Relaxed structures from a DFT study of Cd on Al's site at the intrinsic stacking fault on (111) in AlP (F-43m)

They can include metastable forms, forms that only their symmetry keeps from distorting, and reference structures, such as a clean host or a free molecule. Many lattices were held, and may come from another functional. Learned potentials proposed many of the starting structures, and made any amorphous part.

A periodic cell with the fault and a point defect at one site (95 Al, 1 Cd and 96 P atoms, charge -1), relaxed in r2SCAN:
192
Lattice="11.6084 -6.7021 0 0 13.4042 0 0 0 25.2968" pbc="T T T"
P 9.676 -3.35 2.358
P 5.804 -3.349 2.353
P 0.001 0.002 2.356
P 3.87 0.002 2.356
P 7.739 0.002 2.353
P 1.936 3.352 2.356
P 5.804 3.352 2.358
P 9.676 3.353 2.353
P 0.001 6.702 2.353
P 3.871 6.702 2.353
P 7.741 6.705 2.353
P 1.936 10.056 2.358
Al 7.738 -4.465 3.145
Al 5.805 -1.116 3.147
Al 9.673 -1.114 3.145
Al 7.742 2.237 3.145
Al 1.936 5.587 3.148
Al 5.808 5.587 3.145
Al 9.675 5.586 3.147
Al 0.001 8.936 3.145
Al 3.87 8.936 3.145
Al 1.936 -1.114 3.152
Al 0.003 2.235 3.152
Al 3.869 2.235 3.152
P 7.736 -4.463 5.509
P 1.936 -1.113 5.517
P 5.803 -1.114 5.512
P 9.67 -1.114 5.509
P 0.004 2.235 5.517
P 3.868 2.234 5.517
P 7.744 2.239 5.508
P 1.936 5.585 5.513
P 5.81 5.588 5.509
P 9.676 5.587 5.512
P 0.002 8.933 5.509
P 3.869 8.933 5.509
Al 9.67 -5.579 6.303
Al 7.737 -2.231 6.309
Al 11.603 -2.231 6.303
Al 1.935 1.118 6.333
Al 5.809 1.123 6.303
Al 9.675 1.119 6.306
Al 3.877 4.471 6.303
Al 7.742 4.471 6.309
Al 1.936 7.818 6.31
Al 5.805 7.821 6.306
Al 0.002 11.166 6.303
Al 3.869 11.166 6.303
P 9.665 -5.579 8.66
P 7.738 -2.232 8.675
P 11.6 -2.228 8.66
P 1.935 1.118 8.694
P 5.813 1.122 8.66
P 9.674 1.118 8.67
P 3.878 4.474 8.66
P 7.741 4.47 8.675
P 1.935 7.818 8.675
P 5.805 7.82 8.67
P 0 11.161 8.66
P 3.869 11.161 8.66
Al 9.675 -3.351 9.475
Al 3.889 -0.01 9.469
Al 7.74 0.003 9.474
Al 11.606 0 9.474
Al 9.675 3.35 9.474
Al 1.935 3.374 9.47
Al 5.803 3.351 9.474
Al 3.872 6.702 9.474
Al 7.738 6.705 9.474
Al 11.59 6.692 9.47
Al 1.935 10.055 9.475
Al 5.803 10.052 9.474
P 9.683 -3.358 11.85
P 3.989 -0.071 11.797
P 7.766 -0.008 11.847
P 11.6 0.027 11.847
P 5.794 3.344 11.849
P 9.653 3.33 11.847
P 1.934 3.49 11.797
P 11.486 6.631 11.797
P 3.877 6.729 11.848
P 7.71 6.694 11.847
P 5.823 10.032 11.847
P 1.934 10.064 11.85
Al 3.895 -2.238 12.626
Al 7.748 -2.24 12.632
Al 5.819 1.095 12.626
Al 9.673 1.116 12.643
Al 0.01 4.492 12.626
Al 3.858 4.492 12.626
Al 7.728 4.462 12.632
Al 11.581 4.464 12.627
Al 1.934 7.829 12.632
Al 5.803 7.819 12.643
Al 9.656 7.797 12.627
Cd 1.934 1.116 12.667
P 3.871 -2.23 15.015
P 7.74 -2.237 15.016
P 5.799 1.11 15.015
P 9.672 1.115 15.025
P 0.005 4.466 15.015
P 3.862 4.465 15.015
P 7.736 4.465 15.015
P 11.604 4.472 15.015
P 1.934 7.82 15.016
P 5.803 7.817 15.025
P 9.677 7.812 15.015
P 1.934 1.115 15.188
Al 9.679 -3.357 15.792
Al 5.8 -3.349 15.799
Al 0.001 -0.001 15.838
Al 3.866 -0.001 15.838
Al 7.732 -0.001 15.799
Al 1.934 3.347 15.838
Al 5.797 3.346 15.792
Al 9.675 3.353 15.799
Al 0.001 6.696 15.799
Al 3.866 6.695 15.799
Al 7.743 6.701 15.799
Al 1.934 10.058 15.792
P 5.808 -3.352 18.177
P 9.676 -3.355 18.171
P 3.887 -0.012 18.211
P 7.74 -0.006 18.177
P 5.8 3.347 18.171
P 9.669 3.349 18.177
P 1.934 3.37 18.211
P 0.002 6.704 18.177
P 3.867 6.704 18.177
P 7.736 6.697 18.177
P 11.589 6.69 18.211
P 1.934 10.055 18.171
Al 1.934 -1.117 18.967
Al 5.815 -1.125 18.982
Al 9.677 -1.12 18.957
Al 0.001 2.231 18.967
Al 3.867 2.231 18.967
Al 7.735 2.23 18.957
Al 1.935 5.596 18.982
Al 5.8 5.582 18.957
Al 9.662 5.577 18.982
Al -0.001 8.938 18.957
Al 3.869 8.939 18.957
Al 7.741 8.932 18.957
P 7.741 -4.47 21.333
P 11.607 -4.468 21.341
P 9.676 -1.119 21.333
P 3.871 2.234 21.341
P 7.738 2.232 21.333
P 5.803 5.584 21.333
P 0 8.938 21.333
P 3.87 8.938 21.333
P 1.935 12.285 21.341
P 5.812 -1.122 21.352
P 1.935 5.593 21.352
P 9.666 5.58 21.351
Al 3.87 -2.235 22.126
Al 7.746 -2.238 22.128
Al 1.935 1.116 22.124
Al 5.805 1.116 22.125
Al 9.674 1.116 22.118
Al 0.001 4.468 22.126
Al 3.87 4.468 22.126
Al 7.732 4.463 22.128
Al 1.935 7.826 22.128
Al 5.805 7.819 22.118
Al 9.673 7.818 22.126
Al -0.001 11.169 22.126
P 9.674 -5.584 24.496
P 3.87 -2.233 24.496
P 7.743 -2.235 24.498
P 1.935 1.118 24.495
P 5.805 1.117 24.496
P 9.675 1.117 24.49
P 0.001 4.469 24.496
P 3.87 4.469 24.496
P 7.736 4.467 24.498
P 1.936 7.824 24.498
P 5.805 7.82 24.49
P 0.001 11.171 24.496
Al 5.806 -3.351 25.282
Al 9.677 -3.351 25.288
Al 0.001 0.001 25.285
Al 3.87 0.001 25.285
Al 7.74 0.001 25.282
Al 1.936 3.352 25.285
Al 5.803 3.35 25.288
Al 9.674 3.351 25.282
Al 0.001 6.704 25.282
Al 3.871 6.704 25.282
Al 7.739 6.703 25.282
Al 1.936 10.056 25.288

A periodic cell with the fault and a point defect at one site (95 Al, 1 Cd and 96 P atoms, charge -1), relaxed in r2SCAN:
192
Lattice="11.6084 -6.7021 0 0 13.4042 0 0 0 25.2968" pbc="T T T"
P 5.795 -3.345 2.347
P 5.815 3.357 2.347
P 0.001 6.69 2.347
P 9.674 -3.353 2.353
P 0.001 0 2.357
P 3.868 0.001 2.353
P 7.74 0 2.359
P 1.936 3.349 2.353
P 9.677 3.352 2.353
P 3.87 6.702 2.359
P 7.742 6.703 2.352
P 1.934 10.054 2.353
Al 7.729 -4.462 3.135
Al 3.881 2.241 3.135
Al 0.001 8.923 3.135
Al 1.935 -1.117 3.158
Al 5.801 -1.114 3.152
Al 9.674 -1.122 3.152
Al 0.001 2.233 3.157
Al 7.744 2.236 3.152
Al 1.936 5.58 3.152
Al 5.809 5.588 3.151
Al 9.675 5.585 3.157
Al 3.866 8.938 3.152
P 7.722 -4.457 5.488
P 1.931 -1.114 5.519
P 5.799 -1.112 5.517
P 9.674 -1.124 5.517
P 0.001 2.228 5.519
P 3.888 2.245 5.488
P 7.746 2.237 5.517
P 1.936 5.577 5.517
P 5.811 5.589 5.517
P 9.68 5.588 5.518
P 0.001 8.915 5.489
P 3.864 8.939 5.517
Al 9.649 -5.571 6.305
Al 3.862 -2.229 6.316
Al 7.732 -2.234 6.308
Al 1.961 1.131 6.305
Al 5.809 1.124 6.308
Al 9.678 1.11 6.308
Al 0 4.457 6.316
Al 3.878 4.468 6.308
Al 7.749 4.474 6.315
Al 1.932 7.812 6.308
Al 5.802 7.826 6.308
Al 0.001 11.141 6.305
P 9.554 -5.516 8.626
P 2.057 1.187 8.626
P 0.001 11.03 8.627
P 3.86 -2.229 8.683
P 7.718 -2.216 8.676
P 5.831 1.127 8.675
P 9.669 1.089 8.675
P 0 4.456 8.683
P 3.891 4.486 8.676
P 7.75 4.474 8.683
P 1.94 7.791 8.676
P 5.778 7.828 8.675
Al 5.794 -3.345 9.466
Al 9.646 -3.348 9.458
Cd 0.002 0.001 9.473
Al 3.888 0.021 9.458
Al 7.739 0 9.468
Al 9.684 3.325 9.458
Al 1.962 3.355 9.458
Al 5.816 3.358 9.466
Al 0 6.689 9.466
Al 3.87 6.702 9.468
Al 7.723 6.724 9.458
Al 1.925 10.027 9.458
P 5.803 -3.351 11.849
P 9.672 -3.357 11.846
P 3.865 0.004 11.846
P 7.738 0 11.85
P 1.936 3.345 11.846
P 5.805 3.352 11.849
P 9.679 3.352 11.846
P 0 6.7 11.849
P 3.869 6.702 11.85
P 7.743 6.706 11.846
P 1.929 10.054 11.846
P -0.001 -0.001 12
Al 3.864 -2.232 12.631
Al 7.744 -2.237 12.634
Al 5.799 1.114 12.634
Al 9.673 1.122 12.634
Al 0 4.461 12.632
Al 3.864 4.465 12.634
Al 7.744 4.471 12.631
Al 1.935 7.824 12.634
Al 5.809 7.816 12.634
Al 9.678 -5.588 12.67
Al 1.93 1.114 12.67
Al 0 11.175 12.67
P 9.658 -5.576 15.05
P 3.866 -2.233 15.018
P 7.737 -2.233 15.018
P 5.806 1.118 15.019
P 9.673 1.115 15.018
P 0 4.464 15.019
P 3.871 4.469 15.019
P 7.742 4.469 15.018
P 1.935 7.817 15.019
P 5.802 7.82 15.018
P 1.95 1.126 15.051
P 0 11.151 15.05
Al 5.801 -3.35 15.799
Al 9.67 -3.346 15.814
Al 0 0 15.791
Al 3.876 0 15.814
Al 7.739 0 15.8
Al 9.67 3.345 15.814
Al 1.938 3.357 15.814
Al 5.807 3.353 15.8
Al 0 6.699 15.8
Al 3.869 6.702 15.8
Al 7.732 6.702 15.814
Al 1.938 10.047 15.814
P 5.805 -3.351 18.175
P 9.674 -3.346 18.185
P 0 0 18.171
P 3.874 -0.003 18.185
P 7.739 0 18.175
P 9.67 3.348 18.185
P 1.935 3.356 18.185
P 5.804 3.35 18.175
P 0 6.703 18.175
P 3.869 6.702 18.175
P 7.734 6.7 18.185
P 1.939 10.05 18.185
Al 7.739 -4.468 18.965
Al 1.933 -1.116 18.962
Al 5.808 -1.119 18.967
Al 9.674 -1.113 18.967
Al 0 2.232 18.962
Al 3.87 2.234 18.965
Al 7.736 2.232 18.967
Al 1.935 5.589 18.967
Al 5.801 5.583 18.967
Al 9.675 5.586 18.962
Al 0 8.936 18.965
Al 3.873 8.934 18.967
P 7.739 -4.468 21.336
P 1.934 -1.117 21.333
P 5.806 -1.117 21.337
P 9.674 -1.115 21.337
P 0 2.233 21.333
P 3.87 2.234 21.337
P 7.738 2.233 21.337
P 1.935 5.587 21.338
P 5.803 5.585 21.337
P 9.675 5.586 21.333
P 0.001 8.936 21.337
P 3.871 8.935 21.337
Al 9.674 -5.585 22.124
Al 3.869 -2.234 22.121
Al 7.74 -2.234 22.127
Al 1.934 1.117 22.124
Al 5.804 1.117 22.127
Al 9.674 1.118 22.127
Al 0 4.467 22.122
Al 3.869 4.468 22.127
Al 7.74 4.469 22.121
Al 1.936 7.82 22.127
Al 5.805 7.818 22.127
Al 0 11.171 22.124
P 9.675 -5.585 24.492
P 3.867 -2.232 24.488
P 7.74 -2.233 24.495
P 1.935 1.117 24.493
P 5.805 1.117 24.495
P 9.674 1.117 24.495
P 0.001 4.465 24.488
P 3.87 4.468 24.495
P 7.743 4.47 24.487
P 1.936 7.819 24.495
P 5.805 7.819 24.495
P 0.001 11.171 24.492
Al 9.675 -3.352 25.285
Al 5.8 -3.348 25.281
Al 0.001 0 25.288
Al 3.869 0 25.285
Al 7.74 0 25.289
Al 1.935 3.351 25.285
Al 5.809 3.354 25.281
Al 9.675 3.352 25.285
Al 0.001 6.697 25.281
Al 3.87 6.702 25.289
Al 7.741 6.702 25.285
Al 1.935 10.054 25.286

A periodic cell with the fault and a point defect at one site (95 Al, 1 Cd and 96 P atoms, charge -1), relaxed in r2SCAN:
192
Lattice="11.6084 -6.7021 0 0 13.4042 0 0 0 25.2968" pbc="T T T"
P 5.809 -3.352 2.361
P 9.675 -3.349 2.359
P 0.001 0.002 2.358
P 3.871 0.002 2.359
P 7.74 0.002 2.353
P 1.936 3.353 2.359
P 5.802 3.351 2.361
P 9.675 3.353 2.359
P 0.001 6.708 2.361
P 3.871 6.704 2.353
P 7.74 6.704 2.359
P 1.936 10.055 2.36
Al 1.936 -1.115 3.148
Al 5.807 -1.115 3.145
Al 9.675 -1.114 3.145
Al 0.002 2.235 3.148
Al 7.74 2.235 3.145
Al 1.937 5.588 3.145
Al 5.805 5.587 3.145
Al 9.676 5.587 3.148
Al 3.872 8.937 3.145
Al 7.743 -4.468 3.151
Al 3.869 2.234 3.152
Al 0.002 8.941 3.152
P 7.742 -4.467 5.518
P 1.935 -1.115 5.516
P 5.806 -1.114 5.512
P 9.673 -1.115 5.512
P 0.001 2.236 5.516
P 3.868 2.235 5.519
P 7.741 2.235 5.512
P 1.937 5.587 5.512
P 5.805 5.588 5.512
P 9.675 5.587 5.516
P 0.001 8.941 5.519
P 3.87 8.937 5.512
Al 9.677 -5.584 6.313
Al 3.872 -2.233 6.303
Al 7.739 -2.232 6.305
Al 1.934 1.118 6.313
Al 5.806 1.12 6.306
Al 9.675 1.118 6.306
Al 0.001 4.472 6.303
Al 3.872 4.471 6.306
Al 7.739 4.469 6.303
Al 1.935 7.82 6.306
Al 5.804 7.822 6.305
Al 0.001 11.174 6.313
P 9.676 -5.585 8.677
P 3.872 -2.234 8.666
P 7.737 -2.231 8.669
P 1.933 1.117 8.678
P 5.807 1.12 8.669
P 9.674 1.116 8.669
P 0 4.472 8.665
P 3.872 4.471 8.669
P 7.737 4.468 8.665
P 1.935 7.818 8.67
P 5.802 7.822 8.669
P 0 11.174 8.678
Al 5.804 -3.35 9.474
Al 9.674 -3.345 9.466
Al 0 0.001 9.498
Al 3.874 -0.001 9.467
Al 7.739 0.001 9.472
Al 9.67 3.35 9.467
Al 1.935 3.357 9.467
Al 5.804 3.352 9.474
Al 0 6.703 9.474
Al 3.87 6.703 9.472
Al 7.735 6.701 9.466
Al 1.939 10.052 9.467
P 5.805 -3.352 11.846
P 9.673 -3.341 11.831
P 3.878 -0.005 11.831
P 7.738 0 11.843
P 5.802 3.35 11.847
P 9.664 3.345 11.831
P 1.935 3.361 11.831
P -0.001 6.704 11.847
P 3.869 6.702 11.843
P 7.729 6.697 11.831
P 1.943 10.047 11.831
P 0 0 11.866
Al 9.653 -5.574 12.638
Al 3.868 -2.234 12.643
Al 7.74 -2.233 12.645
Al 1.954 1.128 12.64
Al 5.804 1.114 12.646
Al 9.671 1.117 12.646
Al 0 4.467 12.643
Al 3.867 4.469 12.646
Al 7.739 4.468 12.643
Al 1.936 7.819 12.646
Al 5.803 7.817 12.645
Al -0.001 11.146 12.639
P 7.72 -2.216 15.019
P 5.83 1.12 15.02
P 9.665 1.089 15.02
P 2.052 1.183 14.967
P 0 4.456 15.018
P 3.887 4.486 15.02
P 7.747 4.471 15.018
P 1.942 7.791 15.019
P 5.777 7.823 15.019
P 9.551 7.888 14.965
P -0.001 11.029 14.966
P 3.86 11.174 15.018
Al 9.65 -3.349 15.79
Al 3.883 0.017 15.79
Al 7.739 -0.002 15.808
Al 9.682 3.327 15.79
Al 1.958 3.352 15.79
Al 5.813 3.354 15.796
Al 0 6.689 15.796
Al 3.869 6.7 15.808
Al 7.723 6.718 15.79
Cd 11.604 6.699 15.827
Al 1.925 10.029 15.791
Al 5.794 10.057 15.796
P 9.679 -3.356 18.172
P 3.865 -0.006 18.172
P 7.739 -0.003 18.183
P 1.93 3.346 18.172
P 5.804 3.348 18.173
P 9.673 3.354 18.173
P 0 6.7 18.173
P 3.869 6.7 18.183
P 7.743 6.696 18.172
P 1.935 10.056 18.173
P 5.805 10.05 18.173
P 0 13.402 18.345
Al 5.798 -1.118 18.959
Al 9.675 -1.125 18.959
Al 0 2.227 18.996
Al 3.865 2.229 18.953
Al 7.743 2.236 18.959
Al 1.933 5.576 18.959
Al 5.81 5.584 18.959
Al 9.678 5.585 18.996
Al 0 8.939 18.953
Al 3.865 8.938 18.959
Al 7.744 8.931 18.953
Al 1.932 12.287 18.996
P 7.742 -4.471 21.331
P 5.807 -1.122 21.337
P 9.677 -1.116 21.337
P 3.868 2.231 21.332
P 7.736 2.232 21.337
P 1.934 5.587 21.336
P 5.804 5.58 21.337
P 0.001 8.937 21.332
P 3.874 8.935 21.337
P 1.954 -1.129 21.37
P 0.001 2.254 21.37
P 9.656 5.573 21.37
Al 9.677 -5.588 22.126
Al 3.881 -2.242 22.142
Al 7.743 -2.237 22.118
Al 1.934 1.115 22.126
Al 5.802 1.113 22.118
Al 9.674 1.119 22.118
Al 0.001 4.479 22.142
Al 3.867 4.465 22.118
Al 7.729 4.46 22.142
Al 1.936 7.821 22.118
Al 5.808 7.815 22.118
Al 0.001 11.171 22.126
P 9.673 -5.584 24.5
P 3.879 -2.238 24.512
P 7.742 -2.235 24.493
P 1.938 1.118 24.501
P 5.804 1.116 24.493
P 9.675 1.119 24.493
P 0.001 4.477 24.511
P 3.869 4.468 24.493
P 7.732 4.464 24.511
P 1.937 7.822 24.493
P 5.808 7.818 24.493
P 0.001 11.168 24.501
Al 5.813 -3.355 25.288
Al 9.676 -3.35 25.286
Al 0.002 0 25.283
Al 3.871 0 25.286
Al 7.74 0 25.278
Al 5.799 3.347 25.289
Al 1.936 3.352 25.286
Al 9.674 3.351 25.286
Al 0.002 6.71 25.288
Al 3.871 6.702 25.279
Al 7.74 6.702 25.286
Al 1.937 10.053 25.286

A periodic cell with the fault and a point defect at one site (95 Al, 1 Cd and 96 P atoms, charge -1), relaxed in r2SCAN:
192
Lattice="11.6084 -6.7021 0 0 13.4042 0 0 0 25.2968" pbc="T T T"
Al 0.001 0.001 -0.002
Al 3.869 0.001 -0.002
Al 1.935 3.35 -0.002
P 9.655 -3.34 2.328
P 5.823 3.362 2.328
P 1.935 10.032 2.328
P 5.798 -3.348 2.357
P 0.005 0.003 2.36
P 3.864 0.003 2.36
P 7.734 0.005 2.357
P 1.935 3.345 2.36
P 9.68 3.354 2.357
P -0.001 6.695 2.357
P 3.87 6.696 2.357
P 7.744 6.707 2.357
Al 7.735 -4.461 3.148
Al 11.583 -4.453 3.145
Al 9.666 -1.117 3.148
Al 3.895 2.249 3.145
Al 7.742 2.241 3.148
Al 5.812 5.585 3.148
Al 0.004 8.93 3.149
Al 3.866 8.93 3.148
Al 1.935 12.258 3.145
Al 5.796 -1.112 3.155
Al 1.935 5.576 3.155
Al 9.682 5.59 3.155
P 11.488 -4.398 5.466
P 5.794 -1.111 5.523
P 9.653 -1.099 5.517
P 7.765 2.243 5.517
P 11.604 2.207 5.517
P 3.99 2.304 5.466
P 1.935 5.574 5.523
P 5.825 5.603 5.517
P 9.684 5.591 5.523
P 3.874 8.909 5.517
P 7.713 8.946 5.517
P 1.935 12.148 5.466
Al 9.657 -5.564 6.292
Al 7.728 -2.227 6.301
Al 11.583 -2.23 6.292
Cd 1.936 1.118 6.304
Al 5.821 1.138 6.292
Al 9.674 1.117 6.303
Al 3.896 4.473 6.292
Al 7.75 4.475 6.3
Al 1.935 7.807 6.301
Al 5.804 7.82 6.302
Al 0.01 11.146 6.292
Al 3.86 11.146 6.292
P 9.678 -5.586 8.674
P 3.869 -2.229 8.674
P 7.739 -2.233 8.677
P 5.8 1.116 8.674
P 9.674 1.117 8.678
P 0.004 4.465 8.674
P 3.865 4.466 8.674
P 7.739 4.469 8.677
P 1.935 7.819 8.677
P 5.804 7.819 8.678
P 0.001 11.175 8.674
P 1.935 1.117 8.827
Al 9.678 -3.353 9.464
Al 5.798 -3.348 9.464
Al 0.006 0.004 9.498
Al 3.864 0.004 9.498
Al 7.734 0.004 9.464
Al 1.935 3.345 9.498
Al 5.8 3.349 9.464
Al 9.679 3.354 9.464
Al 0 6.696 9.464
Al 3.87 6.696 9.464
Al 7.744 6.706 9.464
Al 1.935 10.059 9.464
P 5.806 -3.352 11.848
P 7.741 0 11.848
P 9.672 3.351 11.848
P 0 6.705 11.848
P 3.87 6.705 11.848
P 7.737 6.702 11.848
P 1.935 10.056 11.85
P 9.676 -3.352 11.85
P 3.886 -0.009 11.879
P 1.935 3.37 11.879
P 5.802 3.35 11.85
P 11.592 6.693 11.879
Al 7.741 -2.235 12.637
Al 1.935 1.117 12.625
Al 9.674 1.118 12.636
Al 7.737 4.467 12.636
Al 1.935 7.822 12.637
Al 5.804 7.82 12.635
Al 11.605 -2.228 12.651
Al 5.811 1.118 12.651
Al 3.873 4.474 12.651
Al 11.605 4.463 12.65
Al 9.667 7.82 12.65
Al 3.873 11.165 12.651
P 9.67 -5.582 15.028
P 7.738 -2.233 15.019
P 11.604 -2.232 15.029
P 1.935 1.118 15.012
P 5.808 1.12 15.029
P 9.674 1.118 15.017
P 3.874 4.47 15.029
P 7.741 4.469 15.019
P 1.935 7.818 15.019
P 5.804 7.819 15.017
P 0.001 11.166 15.029
P 3.869 11.166 15.029
Al 5.806 -3.352 15.807
Al 9.67 -3.348 15.812
Al 0.002 0.002 15.801
Al 3.868 0.002 15.801
Al 7.741 0 15.807
Al 1.935 3.349 15.801
Al 9.673 3.35 15.807
Al 5.808 3.354 15.812
Al -0.001 6.705 15.807
Al 3.871 6.704 15.807
Al 7.737 6.703 15.807
Al 1.935 10.05 15.812
P 5.805 -3.352 18.177
P 9.673 -3.35 18.182
P 0.001 0.001 18.172
P 3.869 0.001 18.172
P 7.741 0 18.177
P 1.935 3.35 18.172
P 5.805 3.352 18.181
P 9.673 3.35 18.177
P 0 6.704 18.177
P 3.87 6.704 18.177
P 7.738 6.702 18.177
P 1.935 10.052 18.182
Al 7.739 -4.469 18.968
Al 1.935 -1.115 18.965
Al 5.803 -1.116 18.961
Al 9.675 -1.116 18.969
Al 0.001 2.234 18.965
Al 3.869 2.234 18.965
Al 7.74 2.233 18.969
Al 1.935 5.584 18.961
Al 5.804 5.586 18.968
Al 9.675 5.586 18.961
Al -0.001 8.937 18.969
Al 3.871 8.937 18.969
P 7.739 -4.468 21.336
P 1.935 -1.116 21.333
P 5.802 -1.115 21.328
P 9.674 -1.116 21.336
P 0.001 2.234 21.333
P 3.869 2.234 21.333
P 7.74 2.234 21.336
P 1.935 5.582 21.328
P 5.804 5.586 21.336
P 9.677 5.587 21.328
P 0 8.936 21.336
P 3.87 8.936 21.336
Al 9.675 -5.585 22.126
Al 3.87 -2.232 22.125
Al 7.735 -2.231 22.121
Al 1.935 1.117 22.13
Al 5.803 1.117 22.125
Al 9.674 1.117 22.131
Al 0.001 4.468 22.126
Al 3.869 4.468 22.126
Al 7.744 4.471 22.121
Al 1.935 7.814 22.121
Al 5.804 7.82 22.131
Al 0 11.172 22.126
P 9.676 -5.584 24.49
P 3.868 -2.233 24.49
P 7.729 -2.228 24.483
P 1.935 1.117 24.495
P 5.802 1.118 24.49
P 9.674 1.118 24.497
P 0 4.466 24.49
P 3.869 4.466 24.49
P 7.749 4.474 24.483
P 1.935 7.808 24.483
P 5.804 7.819 24.497
P 0.002 11.172 24.49
Al 5.8 -3.349 25.288
Al 9.663 -3.344 25.271
Al 7.735 0.003 25.288
Al 5.816 3.358 25.271
Al 9.678 3.354 25.289
Al 0 6.698 25.288
Al 3.87 6.698 25.288
Al 7.743 6.705 25.288
Al 1.935 10.041 25.271

A periodic cell with the fault and a point defect at one site (95 Al, 1 Cd and 96 P atoms, charge -1), relaxed in r2SCAN:
192
Lattice="11.6084 -6.7021 0 0 13.4042 0 0 0 25.2968" pbc="T T T"
Al 0.006 0.003 0.014
Al 3.866 0.003 0.015
Al 1.936 3.345 0.015
P 5.809 -3.352 2.358
P 9.677 -3.353 2.355
P 3.888 -0.011 2.389
P 7.742 -0.003 2.358
P 5.803 3.35 2.355
P 1.936 3.372 2.389
P 9.671 3.351 2.358
P 0.002 6.705 2.358
P 3.869 6.705 2.358
P 7.738 6.699 2.358
P 11.592 6.692 2.389
P 1.936 10.056 2.355
Al 7.743 -4.47 3.14
Al 1.936 -1.115 3.147
Al 9.678 -1.119 3.14
Al 0.003 2.233 3.147
Al 3.869 2.233 3.147
Al 7.737 2.232 3.141
Al 5.802 5.584 3.14
Al 0 8.939 3.14
Al 3.871 8.94 3.14
Al 5.815 -1.123 3.161
Al 1.936 5.597 3.161
Al 9.665 5.579 3.161
P 7.741 -4.47 5.516
P 5.812 -1.122 5.531
P 9.676 -1.118 5.516
P -0.001 2.235 5.522
P 3.871 2.235 5.522
P 7.738 2.233 5.516
P 1.935 5.594 5.532
P 5.803 5.584 5.516
P 9.666 5.58 5.531
P 0 8.938 5.516
P 3.87 8.938 5.516
P 1.935 12.285 5.521
Al 9.674 -5.586 6.307
Al 3.871 -2.234 6.307
Al 7.746 -2.238 6.31
Al 1.935 1.117 6.304
Al 5.805 1.116 6.307
Al 9.674 1.117 6.301
Al 0.001 4.469 6.307
Al 3.87 4.469 6.307
Al 7.733 4.464 6.31
Al 1.935 7.826 6.31
Al 5.805 7.819 6.301
Al 0 11.17 6.307
P 9.673 -5.585 8.677
P 3.869 -2.234 8.677
P 7.742 -2.236 8.679
P 1.935 1.117 8.675
P 5.805 1.117 8.677
P 9.674 1.117 8.672
P 0 4.468 8.677
P 3.87 4.468 8.677
P 7.736 4.466 8.679
P 1.935 7.823 8.679
P 5.804 7.819 8.672
P 0 11.17 8.677
Al 5.804 -3.352 9.47
Al 9.676 -3.352 9.475
Al 0.001 0 9.471
Al 3.869 0 9.472
Al 7.74 0 9.47
Al 5.803 3.35 9.475
Al 1.935 3.351 9.472
Al 9.674 3.35 9.47
Al -0.001 6.703 9.47
Al 3.87 6.703 9.47
Al 7.738 6.703 9.47
Al 1.935 10.055 9.475
P 9.673 -3.351 11.849
P 0.001 0.001 11.846
P 3.869 0.001 11.846
P 7.739 0.002 11.844
P 11.606 -0.001 11.844
P 9.675 3.35 11.844
P 1.935 3.35 11.846
P 5.804 3.351 11.849
P 3.871 6.701 11.844
P 7.738 6.704 11.844
P 1.934 10.053 11.849
P 5.802 10.052 11.844
Al 9.674 -5.586 12.643
Al 3.87 -2.233 12.643
Al 7.735 -2.232 12.637
Al 1.935 1.117 12.647
Al 5.804 1.116 12.644
Al 9.673 1.117 12.645
Al 0.001 4.468 12.643
Al 3.868 4.468 12.644
Al 7.742 4.47 12.638
Al 1.935 7.815 12.637
Al 5.804 7.819 12.645
Al -0.001 11.171 12.643
P 9.675 -5.584 15.014
P 3.867 -2.233 15.014
P 7.729 -2.228 15.007
P 1.935 1.117 15.019
P 5.802 1.118 15.014
P 9.674 1.117 15.019
P 0 4.466 15.014
P 3.869 4.466 15.015
P 7.749 4.474 15.007
P 1.935 7.808 15.007
P 5.804 7.819 15.019
P 0.002 11.171 15.014
Al 5.8 -3.349 15.811
Al 9.662 -3.344 15.793
Al 0.001 0.001 15.818
Al 3.869 0.001 15.818
Al 7.735 0.003 15.811
Al 1.935 3.351 15.818
Al 5.816 3.358 15.794
Al 9.678 3.353 15.811
Al -0.001 6.698 15.81
Al 3.87 6.698 15.811
Al 7.742 6.705 15.811
Al 1.935 10.04 15.793
P 9.655 -3.34 18.146
P 5.823 3.362 18.146
P 1.935 10.032 18.146
P 5.798 -3.349 18.175
P 0.005 0.003 18.179
P 3.865 0.003 18.179
P 7.734 0.004 18.176
P 1.935 3.345 18.179
P 9.68 3.354 18.176
P -0.001 6.696 18.175
P 3.871 6.696 18.175
P 7.744 6.706 18.175
Al 7.736 -4.462 18.967
Al 11.583 -4.453 18.964
Al 5.796 -1.112 18.972
Al 9.667 -1.117 18.967
Al 3.895 2.249 18.964
Al 7.743 2.241 18.967
Al 1.935 5.576 18.973
Al 5.812 5.585 18.967
Al 9.682 5.59 18.973
Al 0.004 8.93 18.967
Al 3.866 8.93 18.967
Al 1.935 12.258 18.963
P 11.491 -4.4 21.285
P 5.795 -1.111 21.339
P 9.654 -1.099 21.335
P 7.766 2.243 21.335
P 11.604 2.207 21.335
P 3.99 2.303 21.285
P 1.936 5.573 21.34
P 5.826 5.604 21.335
P 9.685 5.591 21.34
P 3.875 8.909 21.335
P 7.714 8.945 21.335
P 1.936 12.15 21.284
Al 9.659 -5.565 22.109
Al 7.729 -2.227 22.117
Al 11.584 -2.231 22.109
Cd 1.937 1.118 22.13
Al 5.821 1.137 22.109
Al 9.675 1.117 22.122
Al 3.896 4.472 22.109
Al 7.751 4.475 22.117
Al 1.935 7.806 22.117
Al 5.805 7.82 22.122
Al 0.011 11.146 22.109
Al 3.86 11.147 22.109
P 9.679 -5.588 24.491
P 3.871 -2.229 24.492
P 7.74 -2.234 24.493
P 5.801 1.114 24.491
P 9.675 1.117 24.498
P 0.006 4.466 24.492
P 3.866 4.466 24.491
P 7.74 4.468 24.494
P 1.936 7.819 24.494
P 5.805 7.819 24.498
P 0.001 11.175 24.491
P 1.936 1.117 24.653
Al 9.679 -3.354 25.273
Al 5.8 -3.347 25.277
Al 7.735 0.002 25.277
Al 5.801 3.348 25.273
Al 9.68 3.355 25.277
Al 0.002 6.696 25.277
Al 3.87 6.696 25.277
Al 7.746 6.704 25.277
Al 1.936 10.058 25.273
